Relaxed structures: P4/nmm HfSiS(001) on Fd-3m MgAl2O4(100)

5 cells of HfSiS(001) on 2 of MgAl2O4(100), with [2-10] along [001]; the film is strained by +2.6% and +2.6% in the plane and −1.5% along its normal. The learned potential PET-MAD placed the film on the substrate, for up to three pairs of terminations. DFT then relaxed up to 6 Å on each side of the interface, with the rest of the substrate held and the rest of the film rigid, and the same atoms of each slab alone.

The interface (36 Al, 20 Hf, 18 Mg, 72 O, 20 S and 20 Si atoms), relaxed in r2SCAN+rVV10:
186
Lattice="5.7005 5.7005 0 -5.7005 5.7005 0 0 0 48" pbc="T T F"
O 1.285 3.203 7.01
O 1.285 8.903 7.01
Al -0.041 3.941 7.643
O -1.613 4.568 7.558
O 4.088 4.568 7.558
Al -0.041 9.642 7.643
Mg -2.949 3.095 8.18
Mg 2.751 3.095 8.18
O -0.086 1.124 9.254
Al -1.517 5.614 9.293
Al 4.183 5.614 9.293
O -0.086 6.825 9.254
O 0.094 4.374 9.384
O -2.915 6.973 9.36
O 2.785 6.973 9.36
O 0.094 10.075 9.384
O -2.986 4.439 9.629
O 2.715 4.439 9.629
Al -4.354 5.754 9.618
Al 1.347 5.754 9.618
Mg 0.008 2.702 10.424
Mg 0.008 8.403 10.424
O -1.615 5.713 11.303
O 4.086 5.713 11.303
O -4.141 5.779 11.421
O 1.56 5.779 11.421
Al -2.831 7.149 11.446
Al 2.87 7.149 11.446
O -1.575 2.849 11.547
Al -2.866 4.282 11.467
Al 2.835 4.283 11.467
O -1.575 8.55 11.547
O 1.573 2.844 11.569
O 1.573 8.545 11.569
Mg -0.061 5.698 12.469
Mg 5.639 5.698 12.469
O -2.85 4.122 13.36
O 2.85 4.122 13.36
O -2.85 7.279 13.36
O 2.85 7.279 13.36
Al -1.425 2.85 13.469
Al 1.425 2.85 13.469
Al -1.425 8.551 13.469
Al 1.425 8.551 13.469
O 0 1.578 13.577
O 0 4.122 13.577
O 0 7.279 13.577
O 0 9.823 13.577
Mg -2.85 5.7 14.476
Mg 2.85 5.7 14.476
O -1.272 2.85 15.376
O 1.272 2.85 15.376
O -1.272 8.551 15.376
O 1.272 8.551 15.376
Al 0 1.425 15.484
Al 0 4.275 15.484
Al 0 7.126 15.484
Al 0 9.976 15.484
O -4.429 5.7 15.592
O -1.272 5.701 15.592
O 1.272 5.7 15.592
O 4.429 5.7 15.592
Mg -2.85 2.85 16.492
Mg 2.85 2.85 16.492
O 0 1.272 17.391
O 0 4.429 17.391
O 0 6.972 17.391
O 0 10.129 17.391
Al -4.275 5.7 17.499
Al -1.425 5.7 17.499
Al 1.425 5.7 17.499
Al 4.275 5.7 17.499
O -2.85 4.429 17.608
O 2.85 4.429 17.608
O -2.85 6.972 17.608
O 2.85 6.972 17.608
Mg 0 2.85 18.507
Mg 0 8.551 18.507
O -4.122 5.7 19.407
O -1.578 5.7 19.407
O 1.578 5.701 19.407
O 4.122 5.7 19.407
Al -2.85 4.275 19.515
Al 2.85 4.275 19.515
Al -2.85 7.126 19.515
Al 2.85 7.126 19.515
O -1.578 2.85 19.623
O 1.578 2.85 19.623
O -1.578 8.551 19.623
O 1.578 8.551 19.623
Mg 0.006 5.672 20.548
Mg -0.008 11.384 20.496
O -2.847 4.09 21.425
O 2.844 4.163 21.433
O -2.834 7.29 21.389
O 2.837 7.251 21.444
Al 1.43 2.857 21.521
Al -1.44 8.593 21.543
O 0.002 1.56 21.589
Al -1.438 2.819 21.563
O -0.032 7.279 21.65
Al 1.436 8.527 21.554
O 0.058 9.825 21.623
O -0.047 4.1 21.701
Mg -2.826 5.696 22.436
Mg 2.889 5.722 22.672
O 1.334 2.739 23.348
Al 0.064 1.355 23.448
O -1.289 8.644 23.444
O -1.286 2.732 23.517
Al -0.105 7.149 23.507
O 1.251 8.544 23.495
Al 0.063 9.995 23.509
Al -0.049 4.127 23.665
O 1.127 5.684 23.709
O 4.61 5.676 23.66
O -1.371 5.734 23.766
O -4.266 5.758 23.796
Mg 2.697 3.148 24.75
Mg 2.791 8.411 24.921
Al -2.758 5.97 25.116
O 0.586 3.838 25.39
Al 1.136 5.483 25.59
O -2.078 7.487 25.691
O -2.826 4.423 25.819
O 1.695 7.071 25.845
S 2.871 4.577 26.968
S 0.319 9.243 27.016
S -1.652 2.196 27.121
S -4.283 6.754 27.051
S -0.53 5.703 27.226
Hf 0.476 3.389 27.948
Hf -2.971 4.504 27.922
Hf -1.808 7.917 27.854
Hf 1.661 6.994 27.998
Hf 5.032 5.688 28.062
Si -0.08 1.722 30.123
Si 2.202 2.844 30.059
Si -1.221 3.996 30.097
Si -4.644 5.132 30.12
Si 1.069 5.139 30.088
Si -2.366 6.269 30.071
Si 3.321 6.278 30.121
Si -0.093 7.431 30.106
Si 2.196 8.584 30.127
Si -1.243 9.672 30.104
Hf -1.796 2.287 32.234
Hf 2.764 4.567 32.234
Hf -0.656 5.707 32.234
Hf -4.076 6.847 32.234
Hf 0.484 9.127 32.234
S 0.484 3.426 33.092
S -2.936 4.566 33.092
S 5.045 5.706 33.092
S 1.624 6.846 33.092
S -1.796 7.987 33.092
S -1.796 2.286 34.997
S 2.764 4.566 34.997
S -0.656 5.706 34.997
S -4.076 6.846 34.997
S 0.484 9.126 34.997
Hf 0.485 3.426 35.855
Hf -2.936 4.566 35.855
Hf 5.045 5.707 35.855
Hf 1.625 6.846 35.855
Hf -1.796 7.987 35.855
Si -0.087 1.717 37.965
Si 2.194 2.858 37.966
Si -1.226 3.998 37.966
Si -4.647 5.138 37.966
Si 1.053 5.137 37.965
Si -2.367 6.277 37.965
Si 3.334 6.278 37.966
Si -0.086 7.418 37.966
Si 2.193 8.557 37.965
Si -1.227 9.698 37.965
Hf -1.796 2.288 40.07
Hf 2.764 4.568 40.07
Hf -0.656 5.708 40.07
Hf -4.076 6.848 40.07
Hf 0.484 9.128 40.07
S 0.484 3.427 41.01
S -2.936 4.567 41.01
S 5.045 5.707 41.01
S 1.624 6.848 41.01
S -1.796 7.988 41.01

The strained slab of P4/nmm HfSiS(001) alone (20 Hf, 20 S and 20 Si atoms), relaxed in r2SCAN+rVV10:
60
Lattice="5.7005 5.7005 0 -5.7005 5.7005 0 0 0 28" pbc="T T F"
S -1.788 2.278 6.982
S 2.772 4.558 6.982
S -0.648 5.698 6.982
S -4.068 6.838 6.982
S 0.492 9.119 6.982
Hf 0.492 3.418 7.954
Hf -2.928 4.559 7.954
Hf 5.053 5.699 7.954
Hf 1.632 6.839 7.954
Hf -1.788 7.979 7.954
Si -0.078 1.708 10.056
Si 2.202 2.848 10.056
Si -1.218 3.988 10.056
Si -4.638 5.128 10.056
Si 1.062 5.128 10.056
Si -2.358 6.269 10.056
Si 3.342 6.268 10.056
Si -0.078 7.408 10.056
Si 2.203 8.549 10.056
Si -1.218 9.689 10.056
Hf -1.788 2.278 12.19
Hf 2.773 4.558 12.19
Hf -0.648 5.698 12.19
Hf -4.068 6.838 12.19
Hf 0.492 9.118 12.19
S 0.492 3.417 13.047
S -2.928 4.557 13.047
S 5.053 5.697 13.047
S 1.632 6.837 13.047
S -1.788 7.978 13.047
S -1.788 2.277 14.952
S 2.773 4.557 14.952
S -0.648 5.697 14.952
S -4.068 6.837 14.952
S 0.492 9.117 14.952
Hf 0.493 3.417 15.811
Hf -2.928 4.557 15.811
Hf 5.053 5.697 15.811
Hf 1.633 6.838 15.811
Hf -1.787 7.978 15.811
Si -0.079 1.708 17.921
Si 2.202 2.849 17.921
Si -1.218 3.989 17.921
Si -4.639 5.129 17.921
Si 1.061 5.128 17.921
Si -2.359 6.268 17.921
Si 3.342 6.269 17.921
Si -0.078 7.41 17.921
Si 2.201 8.549 17.921
Si -1.219 9.689 17.921
Hf -1.788 2.279 20.025
Hf 2.772 4.559 20.025
Hf -0.648 5.699 20.025
Hf -4.068 6.839 20.025
Hf 0.492 9.119 20.025
S 0.492 3.418 20.965
S -2.928 4.558 20.965
S 5.053 5.699 20.965
S 1.633 6.839 20.965
S -1.788 7.979 20.965
